Relaxed structures from a DFT study of these cases:
- tetrakis(dimethylamido)hafnium adsorbed on a full inhibitor layer of acetylacetone (enol) (bound by Hacac + OH* → C5H7O2* + H2O; 3.0 per nm²) on hydroxylated monoclinic ZrO2(-111), with 4.5 bridging OH per nm²
- the reaction O-H* + Hf(NMe2)4 → O-Hf(NMe2)3* + HNMe2 (Hf(NMe2)4 = tetrakis(dimethylamido)hafnium) at a full inhibitor layer of acetylacetone (enol) (bound by Hacac + OH* → C5H7O2* + H2O; 3.0 per nm²) on hydroxylated monoclinic ZrO2(-111), with 4.5 bridging OH per nm²
- the reaction [C5H7O2]* + Hf(NMe2)4 → NMe2* + [C5H7O2]Hf(NMe2)3* (Hf(NMe2)4 = tetrakis(dimethylamido)hafnium) at a full inhibitor layer of acetylacetone (enol) (bound by Hacac + OH* → C5H7O2* + H2O; 3.0 per nm²) on hydroxylated monoclinic ZrO2(-111), with 4.5 bridging OH per nm²
- tetrakis(dimethylamido)hafnium adsorbed on a full inhibitor layer of acetylacetone (enol) (bound by Hacac + OH* → C5H7O2* + H2O; 3.0 per nm²), less one molecule per cell, on hydroxylated monoclinic ZrO2(-111), with 4.5 bridging OH per nm²
- the reaction O-H* + Hf(NMe2)4 → O-Hf(NMe2)3* + HNMe2 (Hf(NMe2)4 = tetrakis(dimethylamido)hafnium) at a full inhibitor layer of acetylacetone (enol) (bound by Hacac + OH* → C5H7O2* + H2O; 3.0 per nm²), less one molecule per cell, on hydroxylated monoclinic ZrO2(-111), with 4.5 bridging OH per nm²
- the reaction [C5H7O2]* + Hf(NMe2)4 → NMe2* + [C5H7O2]Hf(NMe2)3* (Hf(NMe2)4 = tetrakis(dimethylamido)hafnium) at a full inhibitor layer of acetylacetone (enol) (bound by Hacac + OH* → C5H7O2* + H2O; 3.0 per nm²), less one molecule per cell, on hydroxylated monoclinic ZrO2(-111), with 4.5 bridging OH per nm²

They can include metastable forms and reference structures, such as a clean host or a free molecule. Learned potentials proposed many of the starting structures, and made any amorphous part.

A slab (C23H54HfN4O81Zr36), relaxed in r2SCAN+rVV10 with the first 45 atoms held:
199
Lattice="11.9703 0 0 -4.9808 11.1149 0 0 0 30" pbc="T T F"
H 0.136 2.003 6.001
H 6.455 5.707 6.001
H 0.808 9.414 6
H 7.439 2.711 6.131
H 1.79 6.416 6.131
H -3.862 10.115 6.135
O -0.314 2.757 6.399
O 6.005 6.461 6.4
O 0.357 10.167 6.4
O 7.946 3.331 6.665
O 2.297 7.037 6.664
O -3.355 10.739 6.665
O 10.665 0.424 7.316
O 5.014 4.129 7.315
O -0.636 7.834 7.316
O 4.149 0.677 7.63
O 8.146 0.699 7.563
Zr 9.684 2.355 7.648
O -1.501 4.382 7.631
O 2.496 4.404 7.561
Zr 4.033 6.059 7.648
O -3.155 8.109 7.562
O 4.819 8.087 7.63
Zr -1.617 9.764 7.648
Zr 3.741 2.632 8.046
Zr -1.91 6.337 8.046
Zr 4.411 10.042 8.046
Zr 6.226 0.108 8.101
Zr 0.575 3.813 8.1
Zr 6.894 7.518 8.101
O 1.751 2.014 8.175
O 8.07 5.719 8.178
O 2.42 9.424 8.178
Zr 0.501 0.4 8.405
Zr 6.821 4.106 8.405
Zr 1.17 7.811 8.405
O 5.89 2.14 8.743
O 0.24 5.845 8.743
O 6.559 9.55 8.743
O -0.659 2.231 9.026
O 5.661 5.936 9.027
O 0.01 9.641 9.027
O 8.57 3.07 9.241
O 2.919 6.775 9.241
O -2.731 10.48 9.241
O 3.806 3.02 9.981
O -1.856 6.7 9.983
O 4.468 10.425 9.978
O 6.677 0.191 10.317
O 1.027 3.896 10.312
O 7.346 7.593 10.313
O 0.242 0.311 10.543
O 6.567 4.024 10.544
O 0.913 7.725 10.544
Zr 5.562 2.037 10.85
Zr -0.091 5.736 10.845
Zr 6.219 9.444 10.841
O 4.254 0.467 11.039
O 4.915 7.869 11.033
O -1.403 4.172 11.063
Zr -0.27 2.327 11.173
Zr 6.046 6.04 11.178
Zr 0.388 9.748 11.191
Zr 8.621 3.547 11.277
Zr 2.972 7.259 11.265
Zr -2.67 10.964 11.255
O 9.741 1.728 11.426
O 4.098 5.441 11.432
O -1.567 9.141 11.405
Zr 8.42 0.163 11.565
Zr 2.78 3.862 11.563
Zr -2.872 7.561 11.56
O 1.822 1.864 11.846
O 8.112 5.558 11.9
O 2.457 9.275 11.874
O 7.296 2.002 12.099
O 1.654 5.7 12.09
O -3.998 9.399 12.081
O 4.551 2.928 12.433
O -1.082 6.667 12.417
O 5.179 10.289 12.416
O -0.204 2.772 13.172
O 6.124 6.548 13.207
O 0.428 10.17 13.224
O 8.954 3.621 13.507
O 3.29 7.345 13.482
O -2.289 11.042 13.454
O -3.193 7.474 13.647
O 8.103 0.072 13.658
O 2.451 3.74 13.658
Zr 1.558 1.736 13.992
Zr 2.194 9.175 14.018
O 0.215 0.189 14.054
Zr 7.834 5.476 14.059
Zr -3.578 9.475 14.233
Zr 7.712 2.043 14.341
O 6.568 3.871 14.316
Zr 2.081 5.74 14.287
Zr 4.565 3.293 14.382
Zr -1.086 7 14.37
O 0.94 7.567 14.423
Zr 5.24 10.733 14.352
O 0.093 5.159 14.573
O 5.757 1.466 14.686
Zr -1.249 3.592 14.763
O 4.107 5.305 14.839
Zr 5.06 7.302 14.818
O 6.499 8.956 14.804
O 9.778 1.556 14.937
Zr -0.638 10.986 14.889
O -1.556 8.952 14.956
O 3.322 1.778 15.13
O -2.344 5.495 15.092
O 4.003 9.184 15.066
O 0.54 2.557 15.664
O 6.769 6.323 15.709
O 1.226 10.065 15.674
O -3.108 10.665 16.035
H 1.035 3.107 16.278
O 7.884 2.606 16.444
O 2.033 5.941 16.45
H 1.17 9.614 16.522
H 11.483 0.711 16.733
H 6.894 6.332 16.679
O -1.484 3.687 16.912
H 5.426 4.006 16.921
O 4.431 7.347 16.955
H -0.429 7.598 17.031
H 6.505 10.055 16.955
H 3.673 4.25 17.083
H 8.971 5.75 17.207
H -0.398 5.809 17.166
O -0.666 10.928 17.17
C -3.583 10.994 17.172
C 1.528 6.775 17.263
C 6.904 11 17.333
H 6.578 0.584 17.396
C 8.141 2.031 17.55
C 4.552 3.784 17.547
C 0.045 6.736 17.527
H 8.231 8.142 17.47
H 4.396 2.694 17.563
H 4.269 10.037 17.621
C 3.653 8.025 17.691
C 2.287 7.758 17.9
C 10.415 2.982 17.959
C 7.036 1.226 18.149
H 8.228 4.532 18.228
C 8.584 5.565 18.213
C -1.361 11.093 18.211
C 2.228 0.163 18.252
C 9.33 2.161 18.28
H 11.576 0.025 18.367
C 4.211 9.24 18.37
H 6.266 1.934 18.471
H 0.484 2.63 18.453
C 7.967 7.853 18.499
N 7.506 6.482 18.564
H -0.173 6.861 18.59
H 1.767 8.403 18.6
H 5.215 9.035 18.736
C -0.399 3.084 18.916
N 4.766 4.31 18.877
H 9.428 5.636 18.919
H 7.201 8.543 18.857
H 7.358 0.647 19.013
H -0.168 4.138 19.087
H -3.098 8.005 19.111
H 1.767 0.347 19.213
H 9.377 1.63 19.222
H 3.581 9.585 19.188
H 2.714 4.355 19.429
H 0.153 10.285 19.483
C -0.629 11.044 19.531
H 4.846 0.885 19.718
Hf 6.079 5.584 19.738
C 3.681 3.954 19.773
H -0.591 2.59 19.867
H 3.569 2.863 19.868
H -1.299 10.835 20.363
H 3.102 6.666 20.482
H 3.86 4.349 20.784
N 5.139 7.043 20.812
H 5.96 2.712 21.002
N 7.164 4.428 21.031
H 3.456 8.285 21.088
H 7.693 2.385 21.164
C 3.75 7.227 21.159
H 9.251 4.265 21.335
H 8.635 5.919 21.253
H 7.058 7.706 21.381
H 5.805 8.949 21.447
C 6.884 3.076 21.456
C 8.4 4.91 21.609
C 6.002 7.878 21.622
H 3.537 6.906 22.192
H 6.777 3.001 22.55
H 8.358 4.947 22.709
H 5.874 7.691 22.699

A slab (C23H54HfN4O81Zr36), relaxed in r2SCAN+rVV10 with the first 45 atoms held:
199
Lattice="11.9703 0 0 -4.9808 11.1149 0 0 0 30" pbc="T T F"
H 0.136 2.003 6.001
H 6.455 5.707 6.001
H 0.808 9.414 6
H 7.439 2.711 6.131
H 1.79 6.416 6.131
H -3.862 10.115 6.135
O -0.314 2.757 6.399
O 6.005 6.461 6.4
O 0.357 10.167 6.4
O 7.946 3.331 6.665
O 2.297 7.037 6.664
O -3.355 10.739 6.665
O 10.665 0.424 7.316
O 5.014 4.129 7.315
O -0.636 7.834 7.316
O 4.149 0.677 7.63
O 8.146 0.699 7.563
Zr 9.684 2.355 7.648
O -1.501 4.382 7.631
O 2.496 4.404 7.561
Zr 4.033 6.059 7.648
O -3.155 8.109 7.562
O 4.819 8.087 7.63
Zr -1.617 9.764 7.648
Zr 3.741 2.632 8.046
Zr -1.91 6.337 8.046
Zr 4.411 10.042 8.046
Zr 6.226 0.108 8.101
Zr 0.575 3.813 8.1
Zr 6.894 7.518 8.101
O 1.751 2.014 8.175
O 8.07 5.719 8.178
O 2.42 9.424 8.178
Zr 0.501 0.4 8.405
Zr 6.821 4.106 8.405
Zr 1.17 7.811 8.405
O 5.89 2.14 8.743
O 0.24 5.845 8.743
O 6.559 9.55 8.743
O -0.659 2.231 9.026
O 5.661 5.936 9.027
O 0.01 9.641 9.027
O 8.57 3.07 9.241
O 2.919 6.775 9.241
O -2.731 10.48 9.241
O 3.801 3.022 9.978
O -1.844 6.73 9.98
O 4.465 10.409 9.984
O 6.679 0.187 10.31
O 1.028 3.897 10.315
O 7.347 7.602 10.312
O 0.243 0.315 10.544
O 6.562 4.017 10.545
O 0.915 7.729 10.544
Zr 5.551 2.034 10.842
Zr -0.09 5.742 10.849
Zr 6.228 9.442 10.846
O 4.243 0.461 11.015
O -1.399 4.172 11.03
O 4.915 7.877 11.053
Zr -0.282 2.341 11.187
Zr 6.048 6.036 11.178
Zr 0.396 9.747 11.17
Zr 8.629 3.554 11.256
Zr 2.971 7.257 11.277
Zr -2.677 10.965 11.264
O 9.735 1.731 11.407
O 4.093 5.434 11.433
O -1.55 9.146 11.438
Zr 8.428 0.151 11.562
Zr 2.772 3.866 11.563
Zr -2.87 7.569 11.563
O 8.14 5.574 11.849
O 1.789 1.868 11.867
O 2.458 9.269 11.894
O 7.302 1.987 12.085
O 1.649 5.704 12.095
O -3.998 9.404 12.091
O 4.507 2.87 12.421
O -1.108 6.621 12.431
O 5.231 10.359 12.424
O -0.233 2.78 13.216
O 6.119 6.501 13.177
O 0.475 10.298 13.191
O 9.011 3.63 13.445
O 3.319 7.337 13.502
O -2.357 11.05 13.468
O 8.11 0.068 13.653
O 2.459 3.775 13.662
O -3.187 7.459 13.664
Zr 1.533 1.764 14.008
O 6.53 3.902 14.04
Zr 7.88 5.446 13.989
Zr 2.19 9.19 14.058
Zr 7.725 2.072 14.238
O 0.909 7.585 14.235
Zr 2.063 5.76 14.317
Zr -3.568 9.458 14.283
O 0.266 0.168 14.393
Zr 4.574 3.322 14.357
Zr -1.081 7.009 14.38
Zr 5.232 10.709 14.376
O 6.424 8.881 14.614
O 0.121 5.189 14.709
O 5.837 1.559 14.828
Zr 5.069 7.307 14.781
O -1.527 9.034 14.847
Zr -0.569 10.994 14.807
Zr -1.303 3.577 14.877
O 4.127 5.263 14.941
O 9.748 1.549 14.956
O 3.337 1.749 15.072
O -2.32 5.474 15.106
O 3.976 9.203 15.107
O 0.56 2.65 15.661
O 6.869 6.284 15.651
O 1.1 9.991 15.676
O 8.198 3.287 16.024
H 7.335 6.785 16.327
O 2.26 6.443 16.382
O -3.521 9.768 16.439
H 0.478 2.188 16.501
H 5.911 4.636 16.744
H 1.269 9.993 16.671
H -2.259 7.514 16.787
H 5.798 2.869 16.866
O 4.888 7.414 16.948
H -0.467 7.497 16.928
H 10.923 0.223 17.039
H 7.731 0.534 17.144
O 3.909 0.025 17.166
O -1.323 3.5 17.159
C 7.734 3.664 17.153
H 1.163 4.167 17.229
H 6.032 9.552 17.183
C 6.254 3.76 17.303
C -4.044 10.58 17.256
H 3.305 2.856 17.352
C 2.452 5.838 17.488
C -1.413 7.393 17.482
H 3.377 9.335 17.518
C 6.448 10.495 17.537
C 3.024 0.799 17.705
C 1.665 0.494 17.867
H 6.243 1.157 17.856
H -1.475 6.361 17.861
C 7.085 0.491 18.036
C 1.349 4.955 17.964
H 0.427 5.533 18.008
C 4.712 6.76 18.015
C 3.454 2.151 18.177
C 9.956 3.706 18.195
C 8.571 3.938 18.227
H 5.944 3.858 18.342
C 3.59 5.97 18.289
N 1.639 10.255 18.288
C 2.785 9.369 18.441
H 1.097 1.18 18.487
H 4.501 2.153 18.452
N -1.472 8.36 18.538
H 6.725 6.474 18.648
H 6.237 10.62 18.602
H 2.458 8.356 18.671
H -3.569 8.348 18.837
H 7.681 0.889 18.875
H 1.554 4.522 18.941
H 2.855 2.492 19.021
C 5.792 6.875 19.054
H 8.115 4.162 19.183
H 3.578 5.448 19.237
Hf -0.221 9.829 19.176
H 5.967 7.932 19.271
H 3.446 9.703 19.257
H -0.398 3.051 19.437
C -2.629 8.146 19.375
C -1.29 3.671 19.519
H -2.68 7.107 19.744
H -0.966 4.68 19.791
H 5.55 6.351 19.978
H -0.264 6.774 20.075
H 10.038 3.303 20.318
H -2.602 8.791 20.26
N 4.041 0.218 20.395
H 5.957 1.104 20.385
H 1.426 6.658 20.602
N 0.589 8.601 20.606
H -2.958 10.811 20.648
H 4.639 2.213 20.78
C 0.466 7.176 20.778
C 4.996 1.177 20.906
H 2.4 1.372 21.047
C 2.785 0.338 21.091
H 1.712 10.206 21.385
H 2.518 8.637 21.477
C 1.54 9.14 21.555
H 0.148 6.91 21.8
H 5.191 1.033 21.98
H 2.875 0.08 22.158
H 1.198 9.021 22.595

A slab (C23H54HfN4O81Zr36), relaxed in r2SCAN+rVV10 with the first 45 atoms held:
199
Lattice="11.9703 0 0 -4.9808 11.1149 0 0 0 30" pbc="T T F"
H 0.136 2.003 6.001
H 6.455 5.707 6.001
H 0.808 9.414 6
H 7.439 2.711 6.131
H 1.79 6.416 6.131
H -3.862 10.115 6.135
O -0.314 2.757 6.399
O 6.005 6.461 6.4
O 0.357 10.167 6.4
O 7.946 3.331 6.665
O 2.297 7.037 6.664
O -3.355 10.739 6.665
O 10.665 0.424 7.316
O 5.014 4.129 7.315
O -0.636 7.834 7.316
O 4.149 0.677 7.63
O 8.146 0.699 7.563
Zr 9.684 2.355 7.648
O -1.501 4.382 7.631
O 2.496 4.404 7.561
Zr 4.033 6.059 7.648
O -3.155 8.109 7.562
O 4.819 8.087 7.63
Zr -1.617 9.764 7.648
Zr 3.741 2.632 8.046
Zr -1.91 6.337 8.046
Zr 4.411 10.042 8.046
Zr 6.226 0.108 8.101
Zr 0.575 3.813 8.1
Zr 6.894 7.518 8.101
O 1.751 2.014 8.175
O 8.07 5.719 8.178
O 2.42 9.424 8.178
Zr 0.501 0.4 8.405
Zr 6.821 4.106 8.405
Zr 1.17 7.811 8.405
O 5.89 2.14 8.743
O 0.24 5.845 8.743
O 6.559 9.55 8.743
O -0.659 2.231 9.026
O 5.661 5.936 9.027
O 0.01 9.641 9.027
O 8.57 3.07 9.241
O 2.919 6.775 9.241
O -2.731 10.48 9.241
O 3.806 3.016 9.983
O -1.853 6.706 9.98
O 4.468 10.426 9.982
O 6.679 0.193 10.32
O 1.028 3.895 10.312
O 7.346 7.596 10.314
O 0.241 0.312 10.546
O 6.565 4.021 10.545
O 0.912 7.726 10.547
Zr -0.09 5.736 10.843
Zr 6.22 9.446 10.843
Zr 5.564 2.037 10.851
O 4.253 0.467 11.041
O 4.916 7.872 11.033
O -1.403 4.166 11.053
Zr -0.27 2.331 11.175
Zr 6.046 6.04 11.178
Zr 0.39 9.749 11.196
Zr 8.624 3.544 11.275
Zr 2.973 7.262 11.264
Zr -2.671 10.965 11.257
O 9.742 1.726 11.428
O 4.096 5.443 11.429
O -1.565 9.14 11.415
Zr 8.42 0.161 11.571
Zr 2.782 3.863 11.564
Zr -2.874 7.56 11.558
O 1.817 1.865 11.852
O 8.114 5.554 11.889
O 2.46 9.277 11.875
O 7.297 2 12.106
O 1.658 5.7 12.083
O -3.999 9.404 12.086
O 4.561 2.935 12.439
O -1.107 6.632 12.415
O 5.184 10.293 12.427
O -0.204 2.785 13.183
O 6.125 6.536 13.205
O 0.438 10.195 13.224
O 8.958 3.619 13.507
O 3.318 7.355 13.486
O -2.3 11.048 13.458
O -3.199 7.471 13.641
O 8.107 0.069 13.67
O 2.451 3.75 13.655
Zr 1.55 1.748 13.997
Zr 7.85 5.468 14.044
Zr 2.193 9.175 14.02
O 0.221 0.187 14.114
Zr -3.578 9.472 14.24
Zr 7.716 2.044 14.346
Zr 2.077 5.75 14.276
O 0.92 7.562 14.266
Zr 4.57 3.297 14.39
O 6.583 3.869 14.369
Zr -1.09 7.003 14.363
Zr 5.236 10.729 14.367
O 0.114 5.166 14.631
O 5.764 1.469 14.705
Zr -1.246 3.604 14.79
Zr 5.055 7.31 14.815
O 6.482 8.949 14.783
O 9.785 1.559 14.945
O 4.114 5.297 14.857
O -1.562 8.949 14.934
Zr -0.644 10.994 14.885
O 3.312 1.795 15.124
O -2.341 5.492 15.089
O 3.981 9.194 15.115
O 0.521 2.545 15.685
O 6.812 6.357 15.682
O 1.125 9.946 15.661
O -3.039 10.627 16.072
H 1.025 3.067 16.316
O 2.119 6.205 16.376
O 7.954 2.56 16.479
H 6.812 6.125 16.614
H 1.281 9.912 16.606
H 11.503 0.614 16.816
O -1.477 3.793 16.941
H -0.212 7.861 16.892
O 4.58 7.309 16.968
O 4.401 0.061 17.131
H 4.541 4.751 17.068
H 6.634 9.962 17.052
H -0.295 6.092 17.182
C -3.502 11.023 17.191
H 3.031 10.956 17.198
C 1.667 6.963 17.285
H 4.794 3.009 17.391
H 6.166 4.114 17.398
C 6.994 10.931 17.407
H 6.528 0.739 17.52
C 8.327 1.897 17.498
H 8.684 6.44 17.549
C 0.18 7.026 17.495
C 5.109 4.033 17.673
C 7.574 0.643 17.81
C 3.906 7.875 17.876
C 10.444 3.113 18.007
C 3.708 0.374 18.143
H 8.248 4.819 18.101
C 2.518 7.748 18.07
C 2.307 0.388 18.204
C 9.416 2.221 18.321
H 4.799 9.743 18.284
C 8.572 5.808 18.443
H 0.518 2.812 18.497
H -0.083 7.248 18.531
H 6.722 11.073 18.452
C 4.657 8.79 18.8
H 7.666 0.353 18.858
H 2.879 4.84 18.941
H -2.39 5.683 18.872
H 2.077 8.316 18.881
C -0.367 3.269 18.953
H 5.644 8.375 19.005
H 8.089 8.398 18.955
H 1.846 0.668 19.142
H -0.148 4.33 19.09
N 4.914 4.263 19.094
H 5.052 1.638 19.227
H 9.523 1.645 19.232
H 3.144 3.108 19.197
C 4.477 0.721 19.39
N 7.65 6.376 19.41
C 3.519 4.109 19.46
H 0.212 11.04 19.604
H 4.123 8.982 19.729
C 8.076 7.699 19.808
H -0.54 2.801 19.922
H -2.869 7.687 20.217
H 3.826 0.866 20.252
Hf 6.303 5.134 20.315
H 3.38 4.242 20.538
H 7.413 8.107 20.576
H 3.725 6.707 20.657
H 7.683 1.621 21.037
H 6.016 2.184 21.245
H 9.514 3.281 21.21
N 7.446 3.715 21.236
H 9.105 4.995 21.394
C 7.048 2.364 21.55
C 8.799 3.981 21.67
C 4.114 6.815 21.674
N 5.408 6.183 21.809
H 4.166 7.892 21.898
H 3.374 6.377 22.363
H 7.122 2.16 22.63
H 8.905 3.879 22.763
C 5.936 6.318 23.149
H 6.901 5.812 23.234
H 6.081 7.375 23.421
H 5.261 5.878 23.901

A slab (C15H30O81Zr36), relaxed in r2SCAN+rVV10 with the first 45 atoms held:
162
Lattice="11.9703 0 0 -4.9808 11.1149 0 0 0 27.5" pbc="T T F"
H 0.136 2.003 6.001
H 6.455 5.707 6.001
H 0.808 9.414 6
H 7.439 2.711 6.131
H 1.79 6.416 6.131
H -3.862 10.115 6.135
O -0.314 2.757 6.399
O 6.005 6.461 6.4
O 0.357 10.167 6.4
O 7.946 3.331 6.665
O 2.297 7.037 6.664
O -3.355 10.739 6.665
O 10.665 0.424 7.316
O 5.014 4.129 7.315
O -0.636 7.834 7.316
O 4.149 0.677 7.63
O 8.146 0.699 7.563
Zr 9.684 2.355 7.648
O -1.501 4.382 7.631
O 2.496 4.404 7.561
Zr 4.033 6.059 7.648
O -3.155 8.109 7.562
O 4.819 8.087 7.63
Zr -1.617 9.764 7.647
Zr 3.741 2.632 8.046
Zr -1.91 6.337 8.046
Zr 4.411 10.042 8.046
Zr 6.226 0.108 8.101
Zr 0.575 3.813 8.1
Zr 6.894 7.518 8.101
O 1.751 2.014 8.175
O 8.07 5.719 8.178
O 2.42 9.424 8.178
Zr 0.501 0.4 8.405
Zr 6.821 4.106 8.405
Zr 1.17 7.811 8.405
O 5.89 2.14 8.743
O 0.24 5.845 8.743
O 6.559 9.55 8.743
O -0.659 2.231 9.026
O 5.661 5.936 9.027
O 0.01 9.641 9.027
O 8.57 3.07 9.241
O 2.919 6.775 9.241
O -2.731 10.48 9.241
O 3.8 3.024 9.98
O -1.845 6.718 9.981
O 4.47 10.42 9.978
O 6.676 0.187 10.316
O 1.028 3.898 10.314
O 7.347 7.602 10.308
O 0.243 0.315 10.545
O 6.562 4.021 10.542
O 0.913 7.726 10.545
Zr 5.552 2.038 10.844
Zr -0.085 5.739 10.849
Zr 6.225 9.441 10.841
O 4.249 0.464 11.027
O -1.4 4.171 11.038
O 4.912 7.869 11.029
Zr -0.276 2.337 11.191
Zr 6.046 6.04 11.168
Zr 0.391 9.748 11.187
Zr 8.63 3.554 11.257
Zr 2.971 7.25 11.272
Zr -2.675 10.973 11.259
O 9.741 1.726 11.427
O 4.098 5.434 11.436
O -1.558 9.149 11.423
Zr 8.425 0.151 11.555
Zr 2.771 3.868 11.567
Zr -2.867 7.569 11.554
O 1.801 1.874 11.865
O 8.13 5.572 11.852
O 2.457 9.261 11.885
O 7.301 1.999 12.082
O 1.65 5.7 12.101
O -3.991 9.403 12.079
O 4.517 2.892 12.424
O -1.089 6.646 12.427
O 5.19 10.291 12.416
O -0.217 2.805 13.206
O 6.131 6.554 13.179
O 0.45 10.214 13.224
O 8.993 3.642 13.461
O 3.307 7.322 13.501
O -2.296 11.063 13.463
O 8.1 0.068 13.637
O -3.191 7.472 13.645
O 2.461 3.77 13.673
Zr 1.536 1.759 14.009
Zr 7.866 5.467 13.991
Zr 2.201 9.171 14.032
O 0.226 0.173 14.082
O 6.541 3.906 14.119
Zr 7.713 2.061 14.245
Zr -3.564 9.48 14.24
Zr 2.071 5.747 14.343
Zr 4.567 3.316 14.364
Zr -1.078 7.001 14.378
O 0.938 7.561 14.372
Zr 5.239 10.734 14.352
O 5.794 1.531 14.749
O 0.103 5.168 14.667
Zr -1.298 3.592 14.845
Zr 5.081 7.32 14.79
O 6.509 8.926 14.798
O 9.745 1.547 14.918
O 4.143 5.288 14.93
O -1.544 8.972 14.928
Zr -0.62 11.004 14.864
O 4.008 9.193 15.046
O 3.313 1.79 15.124
O -2.35 5.506 15.11
O 0.434 2.493 15.66
O 6.819 6.248 15.69
O 1.185 10.041 15.664
O 8.159 3.106 16.131
O -3.17 10.528 16.13
H 7.336 6.731 16.34
H 0.736 2.687 16.547
O 2.198 6.065 16.502
H 1.286 9.936 16.611
H 5.744 4.335 16.827
H 11.367 0.583 16.867
O 4.692 7.471 16.912
O 4.312 0.093 17.1
H 5.852 2.575 17.127
O -1.331 3.861 17.072
H 6.492 9.943 17.148
C 7.698 3.645 17.184
C -3.621 11.002 17.22
H 2.444 3.398 17.376
C 6.225 3.556 17.436
C 6.872 10.917 17.47
C 2.605 5.493 17.556
H 0.891 4.218 17.667
C 1.946 4.199 17.941
C 9.927 4.396 17.974
C 4.627 6.882 18.026
C 3.612 0.505 18.066
C 8.531 4.325 18.079
C 2.207 0.472 18.161
C 3.648 5.948 18.376
H 5.969 3.748 18.477
H 6.617 11.096 18.514
H -0.653 5.896 18.588
H 6.679 6.896 18.586
H 8.07 4.778 18.947
H 2.061 3.973 19.002
C 5.719 7.204 19.012
H 1.766 0.847 19.076
H 5.433 0.975 19.098
C -1.293 5.14 19.05
H 5.764 8.285 19.156
C 4.36 1.057 19.257
H 3.772 5.444 19.326
H 4.098 2.108 19.407
H -0.635 4.445 19.578
H -1.958 5.616 19.769
H 5.582 6.712 19.974
H 4.081 0.522 20.168
